Relaxed structures from a DFT study of these cases:
- an O vacancy near the interface of amorphous Al2O3 on amorphous InGaZn4O7
- an O vacancy with added 2 F near the interface of amorphous Al2O3 on amorphous InGaZn4O7

They can include metastable forms and reference structures, such as a clean host or a free molecule. Learned potentials proposed many of the starting structures, and made any amorphous part.

A periodic cell (Al52F2Ga11In11O154Zn44, charge +2), relaxed in r2SCAN:
274
Lattice="11 0 0 0 11 0 0 0 25.5228" pbc="T T T"
O 2.191 0.31 0.048
Zn 3.559 4.38 0.043
Al 3.63 1.342 0.062
Zn 0.564 1.323 0.197
O 5.519 3.905 0.178
O 8.563 7.746 0.183
Al 10.696 4.568 0.348
Zn 2.27 6.959 0.37
Zn 10.526 7.902 0.396
Zn 5.1 8.644 0.391
Ga 6.658 0.505 0.509
O 7.01 9.732 0.593
In 7.563 5.822 0.662
O 3.217 8.831 0.796
Zn 8.622 2.33 1.411
O 2.992 5.589 1.448
O 6.027 7.205 1.458
O 3.953 1.885 1.72
O 10.425 1.568 1.835
O 6.876 1.381 2.119
O 7.755 4.008 2.072
O 10.849 4.475 2.148
O 0.873 7.613 2.09
In 7.757 8.468 2.13
In 5.702 3.204 2.264
Zn 4.461 6.518 2.371
Zn 1.345 5.712 2.572
O 8.726 6.637 2.609
Zn 2.355 8.901 2.61
Zn 10.706 10.912 2.79
O 9.54 9.381 2.991
Ga 3.04 0.963 3.051
O 1.667 10.681 3.071
Zn 0.319 2.786 3.171
O 4.869 4.878 3.33
Zn 10.472 7.671 3.499
In 8.936 4.833 3.643
O 3.8 7.914 3.619
O 6.96 9.624 3.67
Zn 6.321 0.631 3.837
O 2.146 2.432 3.825
O 4.397 10.994 3.836
O 5.488 2.494 4.391
Zn 5.252 8.988 4.398
O 1.938 5.489 4.456
In 3.406 3.87 4.636
Ga 8.663 10.026 4.627
O 10.179 3.379 4.723
O 10.288 0.189 4.809
Zn 5.723 5.787 4.824
O 0.926 8.392 4.844
O 9.934 6.336 5.079
Zn 2.607 7.329 5.068
Zn 1.058 10.35 5.152
O 7.542 5.038 5.275
O 7.689 0.472 5.374
O 6.338 7.414 5.573
Zn 4.303 0.58 5.698
In 0.36 4.85 5.751
Zn 9.418 1.598 5.912
Ga 8.115 6.873 5.931
O 8.887 8.676 5.87
In 6.441 3.274 6.148
O 4.636 4.664 6.078
O 2.448 0.277 6.187
O 5.091 9.808 6.173
In 10.75 7.979 6.576
O 1.797 3.601 6.669
O 3.294 7.792 6.831
Zn 6.654 10.831 6.91
Zn 1.484 1.677 6.984
O 5.401 1.488 7.074
O 8.169 2.495 7.14
Zn 5.351 8.216 7.211
O 0.565 6.198 7.44
Zn 2.773 9.645 7.428
O 0.768 9.519 7.467
O 10.673 1.522 7.583
O 8.688 6.861 7.762
Zn 4.656 5.132 7.943
O 6.236 4.072 8.209
Zn 2.335 6.827 8.183
O 6.68 9.587 8.412
Ga 1.92 3.862 8.522
O 5.593 6.781 8.455
Zn 4.179 1.244 8.572
Zn 9.675 2.9 8.553
Zn 0.007 10.863 8.608
Zn 6.931 2.348 8.759
O 2.514 2.155 8.921
Zn 7.274 5.628 8.886
Zn 10.196 5.73 8.918
O 3.824 10.353 8.921
O 3.093 5.15 9.079
In 8.312 8.494 9.149
O 0.355 4.041 9.44
O 8.75 4.473 9.379
O 9.479 10.131 9.64
O 2.342 7.788 9.8
O 5.625 1.443 9.951
O 8.497 2.031 10.025
Zn 5.667 10.313 10.056
O 1.107 10.983 10.235
O 10.371 7.117 10.273
Zn 5.438 7.416 10.254
O 7.467 7.079 10.431
In 2.797 9.666 10.687
Ga 8.546 0.373 10.783
In 2.041 1.74 10.987
Ga 1.048 7.294 10.971
Ga 8.335 3.595 11.14
Zn 3.449 5.134 11.109
O 4.744 8.948 11.203
O 7.166 10.348 11.302
Ga 5.347 2.51 11.421
O 6.533 3.944 11.359
Zn 0.289 4.425 11.414
Zn 10.756 9.946 11.39
O 3.641 3.242 11.59
O 4.851 6.288 11.722
Zn 8.957 6.957 11.77
O 3.351 0.365 11.866
O 9.47 4.865 11.901
O 1.668 5.791 11.953
O 1.187 8.799 12.02
O 9.78 0.403 12.118
O 0.623 2.681 12.184
Zn 6.44 5.529 12.522
O 9.414 8.697 12.633
O 8.286 2.415 12.857
Zn 4.747 7.923 12.915
Zn 7.749 9.643 13.009
O 5.512 1.67 13.131
Ga 10.06 1.932 13.153
Al 4.006 0.583 13.461
O 7.915 6.375 13.521
Zn 0.016 8.578 13.703
Al 1.965 6.13 13.783
Zn 9.188 4.99 13.858
O 3.071 7.514 13.861
Zn 4.123 3.321 13.973
F 5.231 4.967 14.008
O 6.352 8.454 14.039
Zn 1.442 2.659 14.118
Ga 7.019 2.109 14.284
O 2.488 4.488 14.266
O 0.318 6.706 14.261
O 4.205 10.022 14.331
O 0.129 1.189 14.402
O 3.098 1.714 14.385
O 10.346 3.651 14.404
F 7.316 4.066 14.547
O 7.189 10.814 14.586
O 1.268 9.616 14.83
Al 2.881 8.9 14.945
Al 7.495 7.38 14.976
Al 5.787 9.813 15.239
O 5.411 2.864 15.614
Al 0.367 10.963 15.564
O 8.005 1.842 15.87
Al 6.066 4.651 15.896
O 9.001 7.76 15.868
Al 8.173 0.13 16.048
O 9.726 10.332 15.957
Al 10.648 3.734 16.104
Al 2.616 4.536 16.13
O 6.58 6.384 16.083
Al 0.23 6.725 16.055
O 1.375 3.248 16.25
O 1.897 6.139 16.199
O 4.312 5.184 16.251
O 5.35 0.084 16.556
O 10.17 5.412 16.599
O 3.251 8.4 16.584
O 6.465 8.876 16.627
O 0.906 0.566 17.048
Al 4.979 1.76 16.965
Al 9.714 8.897 17.003
O 7.487 4.216 17.052
O 0.347 8.199 17.074
O 9.87 2.905 17.359
Al 1.642 2.011 17.535
Al 3.463 6.402 17.459
Al 8.001 2.554 17.559
Al 8.698 5.329 17.652
Al 6.387 7.388 17.724
O 3.375 1.598 17.802
Al 1.969 8.646 17.82
O 7.742 10.949 17.772
O 2.922 4.615 17.964
Al 6.098 10.188 17.976
O 6.18 2.361 18.162
O 5.008 6.464 18.408
O 7.795 6.59 18.496
O 2.456 7.205 18.662
O 9.501 9.419 18.686
O 2.258 10.068 18.788
O 1.137 2.871 18.992
O 5.904 8.749 19.011
O 8.765 1.889 19.14
Al 3.376 0.398 19.186
Al 10.212 3.042 19.181
O 9.233 4.592 19.21
O 5.128 0.127 19.306
Al 8.947 0.122 19.264
Al 2.514 4.12 19.628
Al 5.784 3.074 19.704
O 3.985 3.047 20.118
O 6.474 4.679 20.063
O 1.12 5.295 20.078
Al 5.197 5.905 20.077
O 0.75 8.421 20.137
Al 10.021 8.517 20.089
Al 8.161 5.637 20.192
O 10.697 0.257 20.255
Al 2.006 6.967 20.349
Al 1.22 10.161 20.385
O 9.286 7.032 20.471
O 3.577 5.527 20.632
Al 5.029 8.625 20.556
O 7.771 10.749 20.576
O 2.495 0.431 20.75
Al 6.127 0.311 20.851
O 10.539 3.011 20.994
O 3.309 8.323 20.988
O 5.983 2.046 21.133
O 5.863 7.141 21.171
Al 0.53 4.388 21.445
Al 10.769 1.399 21.695
O 9.567 9.196 21.679
O 5.319 9.957 21.656
Al 4.364 2.588 21.853
O 2.159 3.781 22.012
O 8.373 5.561 22.051
O 1.836 6.631 22.149
Al 9.036 7.304 22.212
O 0.983 10.078 22.337
Al 8.411 10.462 22.256
Al 2.392 0.308 22.549
O 9.251 1.105 22.538
Al 3.289 5.316 22.509
O 4.013 1.119 22.758
O 4.729 4.061 22.813
Al 2.985 8.061 22.759
O 1.111 1.598 22.941
O 6.85 0.305 23.02
O 10.772 4.83 22.989
O 7.632 7.961 22.999
Al 5.982 7.217 23.079
O 4.222 6.811 23.152
O 10.448 7.495 23.298
O 7.556 3.373 23.407
Al 8.949 4.583 23.363
Al 10.638 9.32 23.363
Al 5.09 10.552 23.391
O 3.271 9.845 23.499
Al 7.914 1.652 23.555
Al 0.827 6.35 23.672
Al 1.667 3.241 23.761
O 8.98 9.938 23.923
Al 6.046 4.216 24.009
O 2.29 5.069 24.088
O 5.758 8.856 24.109
O 6.549 5.881 24.21
O 1.955 7.857 24.238
Al 7.706 8.889 24.565
O 3.049 2.717 24.743
Al 2.139 9.573 25.02
O 5.056 0.405 25.102
O 0.415 3.151 25.105
O 9.077 4.722 25.15
O 0.318 9.547 25.08
O 8.033 1.48 25.285
O 0.36 6.138 25.443

A periodic cell (Al52F2Ga11In11O154Zn44), relaxed in r2SCAN:
274
Lattice="11 0 0 0 11 0 0 0 25.5228" pbc="T T T"
O 2.18 0.306 0.006
Zn 3.544 4.367 0.048
Al 3.619 1.337 0.056
Zn 0.554 1.307 0.215
O 5.499 3.866 0.176
O 8.568 7.743 0.19
Al 10.695 4.552 0.351
Zn 2.246 6.973 0.404
Zn 10.524 7.89 0.432
Zn 5.092 8.638 0.409
Ga 6.645 0.498 0.522
O 7.011 9.729 0.592
In 7.573 5.812 0.686
O 3.209 8.835 0.8
Zn 8.611 2.312 1.435
O 2.986 5.583 1.44
O 6.014 7.194 1.449
O 3.932 1.882 1.709
O 10.416 1.556 1.837
O 6.86 1.375 2.125
O 7.746 3.988 2.078
O 10.853 4.457 2.142
O 0.873 7.599 2.087
In 7.75 8.45 2.135
In 5.682 3.196 2.279
Zn 4.449 6.518 2.382
Zn 1.344 5.691 2.581
O 8.7 6.599 2.577
Zn 2.35 8.909 2.633
Zn 10.717 10.896 2.804
O 9.539 9.365 2.958
O 1.664 10.685 3.04
Ga 3.035 0.96 3.062
Zn 0.323 2.77 3.176
O 4.854 4.879 3.323
Zn 10.478 7.682 3.523
O 3.788 7.916 3.613
O 6.949 9.61 3.64
In 8.932 4.818 3.652
O 2.148 2.438 3.817
O 4.394 10.992 3.822
Zn 6.3 0.639 3.858
O 5.466 2.523 4.391
O 1.94 5.475 4.446
Zn 5.254 8.982 4.413
Ga 8.638 10.036 4.6
O 10.188 3.372 4.712
In 3.414 3.852 4.676
O 10.271 0.182 4.788
Zn 5.725 5.765 4.819
O 0.906 8.382 4.839
O 9.944 6.312 5.044
Zn 2.589 7.317 5.062
Zn 0.994 10.329 5.244
O 7.666 0.466 5.348
O 7.549 5.03 5.279
O 6.343 7.405 5.524
Zn 4.296 0.545 5.705
In 0.368 4.838 5.749
O 8.9 8.657 5.795
Zn 9.421 1.608 5.898
Ga 8.108 6.878 5.905
O 4.637 4.688 6.094
O 2.439 0.27 6.171
In 6.436 3.268 6.181
O 5.1 9.795 6.178
O 1.835 3.61 6.649
In 10.73 7.95 6.593
O 3.247 7.78 6.81
Zn 6.656 10.84 6.915
O 5.396 1.494 7.046
Zn 1.531 1.683 7.016
O 8.184 2.495 7.131
Zn 5.324 8.182 7.184
O 0.574 6.179 7.43
O 0.74 9.544 7.404
Zn 2.793 9.64 7.415
O 10.706 1.538 7.562
O 8.745 6.911 7.721
Zn 4.678 5.152 7.976
O 6.237 4.071 8.219
Zn 2.348 6.826 8.197
Zn 9.686 2.905 8.521
Ga 1.96 3.881 8.511
O 5.61 6.808 8.466
O 6.763 9.694 8.454
Zn 4.225 1.236 8.574
Zn 0.02 10.887 8.589
Zn 6.97 2.365 8.776
O 2.557 2.17 8.878
Zn 7.29 5.651 8.865
Zn 10.229 5.735 8.938
O 3.852 10.349 8.888
O 3.104 5.17 9.102
In 8.336 8.533 9.118
O 8.775 4.492 9.339
O 0.389 4.033 9.422
O 9.505 10.163 9.655
O 2.359 7.795 9.805
O 5.651 1.471 9.955
O 8.549 2.055 10.026
Zn 5.713 10.335 10.081
O 1.178 0.007 10.173
O 10.425 7.149 10.25
Zn 5.48 7.428 10.277
O 7.507 7.118 10.402
In 2.849 9.678 10.659
Ga 8.586 0.411 10.835
In 2.091 1.753 10.951
Ga 1.088 7.298 11.007
Ga 8.387 3.647 11.101
Zn 3.449 5.165 11.189
O 4.77 8.956 11.226
Zn 10.802 9.966 11.295
Ga 5.369 2.554 11.411
O 6.585 3.958 11.375
Zn 0.354 4.442 11.388
O 7.158 10.485 11.388
O 3.66 3.253 11.534
O 4.898 6.279 11.746
Zn 8.975 6.985 11.721
O 3.442 0.401 11.804
O 9.53 4.912 11.85
O 1.672 5.806 12.005
O 1.203 8.843 11.994
O 9.899 0.432 12.093
O 0.692 2.701 12.166
Zn 6.476 5.507 12.58
O 9.357 8.716 12.582
O 8.373 2.421 12.794
Zn 4.685 7.883 12.927
Zn 7.681 9.59 12.999
Ga 10.146 1.968 13.103
O 5.545 1.763 13.184
Al 4.051 0.602 13.416
O 7.951 6.354 13.551
Zn 10.965 8.652 13.615
Zn 9.491 5.24 13.799
O 2.968 7.561 13.846
Al 1.881 6.141 13.957
Zn 1.475 2.705 14.133
Zn 4.145 3.3 14.066
F 5.245 5 14.055
O 0.094 6.717 14.111
O 6.324 8.392 14.078
Ga 7.16 2.117 14.171
O 2.544 4.472 14.245
O 3.081 1.668 14.334
O 4.218 10.036 14.257
O 10.398 3.715 14.367
O 0.099 1.281 14.463
F 7.22 3.976 14.588
O 7.17 10.755 14.582
O 1.178 9.668 14.753
Al 2.816 8.996 14.869
Al 7.527 7.355 14.984
Al 5.745 9.777 15.241
Al 0.328 0.003 15.56
O 5.106 3.044 15.833
O 7.885 1.812 15.87
Al 5.94 4.719 15.922
O 1.633 6.1 15.9
Al 10.983 6.792 15.947
O 9.093 7.762 15.854
O 9.689 10.37 15.987
Al 8.099 0.103 16.057
Al 10.653 3.755 16.081
Al 2.622 4.638 16.124
O 4.241 5.498 16.212
O 6.696 6.375 16.162
O 1.39 3.286 16.265
O 3.221 8.689 16.506
O 5.346 0.093 16.555
O 10.057 5.403 16.563
O 6.472 8.869 16.65
O 0.9 0.56 17.048
Al 4.926 1.763 17.018
Al 9.742 8.938 17.02
O 7.38 4.182 17.114
O 0.345 8.194 17.059
O 9.832 2.9 17.309
Al 1.634 2.013 17.512
Al 7.958 2.539 17.553
Al 8.621 5.29 17.634
Al 3.655 6.185 17.726
Al 1.999 8.629 17.734
Al 6.45 7.378 17.769
O 7.722 10.919 17.796
O 3.339 1.554 17.856
O 2.908 4.584 17.983
Al 6.069 10.17 17.972
O 6.171 2.277 18.22
O 5.164 6.381 18.557
O 7.847 6.587 18.555
O 2.532 7.198 18.608
O 9.497 9.394 18.713
O 2.204 10.007 18.812
O 1.102 2.834 18.988
O 5.915 8.726 19.027
O 8.776 1.861 19.12
Al 10.206 3.017 19.145
Al 3.327 0.326 19.18
O 9.236 4.559 19.188
O 5.08 0.064 19.315
Al 8.932 0.098 19.268
Al 2.467 4.062 19.597
Al 5.785 3.047 19.729
O 3.981 3.056 20.132
O 1.135 5.283 20.076
Al 10.029 8.472 20.1
O 6.526 4.618 20.154
Al 8.214 5.6 20.204
Al 5.266 5.846 20.228
O 0.754 8.367 20.163
O 10.682 0.226 20.276
Al 2.03 6.952 20.329
Al 1.203 10.12 20.392
O 9.348 6.973 20.514
Al 5.042 8.597 20.572
O 7.754 10.743 20.586
O 3.596 5.537 20.655
Al 6.098 0.282 20.829
O 2.478 0.394 20.759
O 10.522 3.008 20.983
O 3.323 8.296 20.988
O 5.953 2.004 21.151
O 5.894 7.143 21.24
Al 0.522 4.381 21.438
Al 10.751 1.398 21.684
O 9.544 9.168 21.678
O 5.322 9.935 21.671
Al 4.336 2.572 21.86
O 2.15 3.761 22.01
O 8.366 5.545 22.076
O 1.838 6.618 22.149
Al 9.036 7.285 22.236
Al 8.406 10.452 22.26
O 0.978 10.039 22.352
O 9.236 1.101 22.537
Al 3.274 5.304 22.515
Al 2.374 0.284 22.554
O 3.991 1.102 22.767
O 4.725 4.049 22.814
Al 2.982 8.04 22.763
O 1.093 1.581 22.927
O 10.769 4.811 22.99
O 7.64 7.939 23.042
O 6.85 0.277 23.054
Al 5.981 7.211 23.13
O 4.218 6.792 23.172
O 10.45 7.48 23.311
O 7.548 3.354 23.417
Al 8.947 4.559 23.375
Al 10.637 9.299 23.379
Al 5.086 10.536 23.401
O 3.27 9.82 23.496
Al 7.906 1.633 23.571
Al 0.831 6.336 23.679
Al 1.649 3.225 23.756
O 8.99 9.933 23.925
Al 6.037 4.197 24.022
O 2.274 5.05 24.085
O 5.75 8.843 24.124
O 6.541 5.859 24.238
O 1.955 7.839 24.245
Al 7.715 8.891 24.584
O 3.038 2.71 24.732
Al 2.135 9.559 25.019
O 5.045 0.393 25.107
O 0.403 3.132 25.1
O 0.316 9.527 25.093
O 9.075 4.705 25.155
O 8.029 1.466 25.299
O 0.353 6.122 25.445

A periodic cell (Al52F2Ga11In11O154Zn44, charge +1, net moment 1 μB), relaxed in r2SCAN:
274
Lattice="11 0 0 0 11 0 0 0 25.5228" pbc="T T T"
O 2.184 0.326 -0.002
Zn 3.563 4.391 0.044
Al 3.628 1.352 0.052
Zn 0.56 1.331 0.208
O 5.523 3.909 0.171
O 8.561 7.746 0.168
Al 10.691 4.572 0.345
Zn 2.243 6.987 0.398
Zn 10.516 7.904 0.419
Zn 5.094 8.644 0.391
Ga 6.65 0.502 0.516
O 7.005 9.73 0.584
In 7.563 5.814 0.666
O 3.213 8.85 0.792
Zn 8.62 2.315 1.422
O 2.988 5.597 1.434
O 6.018 7.197 1.431
O 3.949 1.887 1.706
O 10.422 1.56 1.83
O 6.873 1.376 2.121
O 7.755 3.991 2.066
O 10.851 4.469 2.136
O 0.879 7.606 2.072
In 7.75 8.453 2.123
In 5.698 3.197 2.269
Zn 4.459 6.521 2.368
Zn 1.349 5.696 2.571
O 8.712 6.608 2.567
Zn 2.356 8.911 2.625
Zn 10.716 10.901 2.8
O 9.54 9.366 2.961
O 1.67 10.689 3.042
Ga 3.048 0.96 3.053
Zn 0.331 2.777 3.163
O 4.869 4.878 3.308
Zn 10.48 7.676 3.497
In 8.943 4.821 3.634
O 3.797 7.915 3.601
O 6.956 9.597 3.647
Zn 6.32 0.624 3.843
O 2.155 2.437 3.808
O 4.407 10.988 3.812
O 5.461 2.51 4.394
O 1.945 5.467 4.438
Zn 5.247 8.993 4.407
In 3.429 3.852 4.647
Ga 8.649 10.019 4.608
O 10.195 3.372 4.702
O 10.284 0.173 4.793
Zn 5.739 5.771 4.801
O 0.925 8.385 4.812
O 9.948 6.32 5.041
Zn 2.602 7.306 5.042
Zn 1.033 10.336 5.207
O 7.558 5.024 5.263
O 7.67 0.449 5.351
O 6.36 7.402 5.523
Zn 4.325 0.577 5.686
In 0.371 4.835 5.738
O 8.907 8.656 5.832
Zn 9.424 1.593 5.891
Ga 8.124 6.865 5.904
O 4.645 4.686 6.073
O 2.466 0.286 6.159
In 6.448 3.271 6.165
O 5.071 9.79 6.187
In 10.763 7.963 6.562
O 1.82 3.599 6.659
O 3.266 7.753 6.791
Zn 6.656 10.809 6.905
Zn 1.511 1.673 6.984
O 5.421 1.486 7.066
O 8.193 2.495 7.117
Zn 5.337 8.153 7.162
O 0.568 6.18 7.421
O 0.791 9.532 7.396
Zn 2.85 9.635 7.372
O 10.707 1.51 7.577
O 8.716 6.857 7.732
Zn 4.676 5.143 7.947
O 6.228 4.05 8.217
Zn 2.347 6.817 8.168
O 6.77 9.67 8.45
Zn 9.672 2.882 8.506
Ga 1.939 3.859 8.513
O 5.61 6.79 8.466
Zn 4.207 1.226 8.56
Zn 0.049 10.85 8.587
Zn 6.937 2.321 8.74
Zn 7.285 5.626 8.848
O 2.552 2.163 8.915
Zn 10.212 5.716 8.904
O 3.851 10.343 8.895
O 3.102 5.149 9.081
In 8.327 8.485 9.114
O 8.766 4.462 9.347
O 0.377 4.033 9.433
O 9.531 10.096 9.644
O 2.357 7.788 9.777
O 5.632 1.439 9.961
O 8.525 2.013 10.005
Zn 5.715 10.318 10.061
O 1.161 10.974 10.206
O 10.406 7.093 10.266
Zn 5.487 7.419 10.266
O 7.506 7.088 10.432
In 2.846 9.663 10.652
Ga 8.591 0.353 10.767
In 2.08 1.726 10.967
Ga 1.08 7.285 10.954
Ga 8.362 3.608 11.065
Zn 3.479 5.123 11.091
O 4.771 8.95 11.214
Zn 10.803 9.898 11.323
Ga 5.362 2.498 11.426
O 6.569 3.912 11.4
Zn 0.302 4.425 11.391
O 7.177 10.43 11.366
O 3.666 3.238 11.613
O 4.865 6.272 11.736
Zn 8.981 6.926 11.762
O 3.39 0.362 11.862
O 9.483 4.856 11.887
O 1.692 5.783 11.946
O 1.228 8.781 12.017
O 9.853 0.355 12.083
O 0.669 2.682 12.17
Zn 6.421 5.492 12.546
O 9.421 8.643 12.648
O 8.386 2.397 12.821
Zn 4.757 7.92 12.901
Zn 7.769 9.593 12.981
Ga 10.144 1.876 13.078
O 5.526 1.692 13.185
Al 4.005 0.581 13.467
O 7.898 6.309 13.551
Zn 0.041 8.591 13.674
Zn 9.133 4.889 13.83
Al 1.977 6.142 13.752
O 3.1 7.509 13.891
Zn 4.147 3.307 14.023
O 6.376 8.46 14.05
Zn 1.444 2.693 14.12
F 5.218 5.034 14.114
Ga 7.153 1.969 14.163
O 2.513 4.519 14.289
O 0.354 6.731 14.262
O 0.138 1.203 14.414
O 3.075 1.707 14.364
O 10.393 3.676 14.404
O 4.212 10.027 14.355
F 7.225 3.934 14.508
O 7.214 10.836 14.566
O 1.278 9.622 14.837
Al 7.504 7.354 14.968
Al 2.886 8.902 14.956
Al 5.804 9.832 15.232
Al 0.368 10.968 15.565
O 5.193 3.004 15.768
O 7.953 1.845 15.868
Al 6.063 4.648 15.889
O 8.991 7.756 15.884
Al 0.211 6.746 16.044
O 9.717 10.343 15.959
Al 8.168 0.14 16.064
Al 10.654 3.756 16.105
Al 2.599 4.569 16.133
O 6.567 6.394 16.093
O 1.382 3.265 16.262
O 4.278 5.32 16.292
O 1.865 6.155 16.255
O 5.367 0.125 16.553
O 10.165 5.427 16.607
O 3.226 8.399 16.613
O 6.453 8.907 16.637
Al 4.954 1.789 17.011
O 7.493 4.226 17.024
Al 9.696 8.909 17.004
O 0.901 0.563 17.053
O 0.327 8.221 17.075
O 9.867 2.907 17.344
Al 3.421 6.528 17.445
Al 1.638 2.009 17.532
Al 7.995 2.569 17.555
Al 8.684 5.351 17.638
Al 6.381 7.413 17.724
O 3.358 1.589 17.838
Al 1.92 8.681 17.841
O 7.744 10.965 17.784
O 3.01 4.631 17.928
Al 6.094 10.218 17.982
O 6.196 2.366 18.187
O 4.977 6.534 18.417
O 7.78 6.601 18.5
O 2.412 7.238 18.679
O 9.496 9.435 18.69
O 2.245 10.084 18.816
O 1.151 2.911 18.973
O 5.92 8.781 19.022
O 8.774 1.906 19.138
Al 3.366 0.407 19.215
Al 10.215 3.062 19.166
O 9.224 4.605 19.195
O 5.12 0.146 19.318
Al 8.948 0.14 19.27
Al 2.539 4.143 19.611
Al 5.789 3.088 19.719
O 3.988 3.058 20.115
O 6.466 4.701 20.053
O 1.134 5.302 20.068
Al 5.191 5.931 20.065
Al 10.011 8.534 20.093
Al 8.158 5.652 20.182
O 0.738 8.439 20.156
O 10.692 0.27 20.263
Al 1.995 6.983 20.362
Al 1.21 10.175 20.411
O 9.283 7.045 20.466
O 3.578 5.536 20.624
Al 5.03 8.639 20.556
O 7.771 10.771 20.58
O 2.485 0.446 20.773
Al 6.126 0.328 20.866
O 10.546 3.023 20.978
O 3.309 8.331 20.991
O 5.977 2.062 21.148
O 5.862 7.154 21.169
Al 0.547 4.391 21.436
Al 10.763 1.418 21.697
O 9.559 9.209 21.68
O 5.313 9.969 21.657
Al 4.346 2.601 21.857
O 2.173 3.782 22.008
O 8.375 5.566 22.041
O 1.837 6.635 22.149
Al 9.035 7.31 22.209
Al 8.41 10.475 22.259
O 0.973 10.093 22.354
O 9.246 1.121 22.541
Al 3.291 5.322 22.509
Al 2.382 0.322 22.571
O 4.007 1.129 22.763
O 4.73 4.073 22.809
Al 2.99 8.066 22.765
O 1.103 1.618 22.939
O 6.846 0.314 23.012
O 10.776 4.831 22.976
O 7.631 7.969 22.993
O 4.223 6.813 23.148
Al 5.983 7.222 23.078
O 10.45 7.499 23.286
O 7.555 3.38 23.398
Al 8.95 4.588 23.355
Al 10.632 9.323 23.374
Al 5.085 10.554 23.394
O 3.27 9.846 23.494
Al 7.907 1.661 23.559
Al 0.829 6.355 23.674
Al 1.665 3.255 23.764
O 8.976 9.947 23.924
Al 6.047 4.224 24.005
O 2.285 5.074 24.08
O 5.753 8.859 24.102
O 6.555 5.886 24.199
O 1.956 7.86 24.238
Al 7.703 8.891 24.565
O 3.054 2.732 24.735
Al 2.134 9.577 25.018
O 5.052 0.408 25.096
O 0.416 3.157 25.103
O 9.076 4.723 25.137
O 0.313 9.542 25.086
O 8.02 1.482 25.285
O 0.35 6.141 25.434
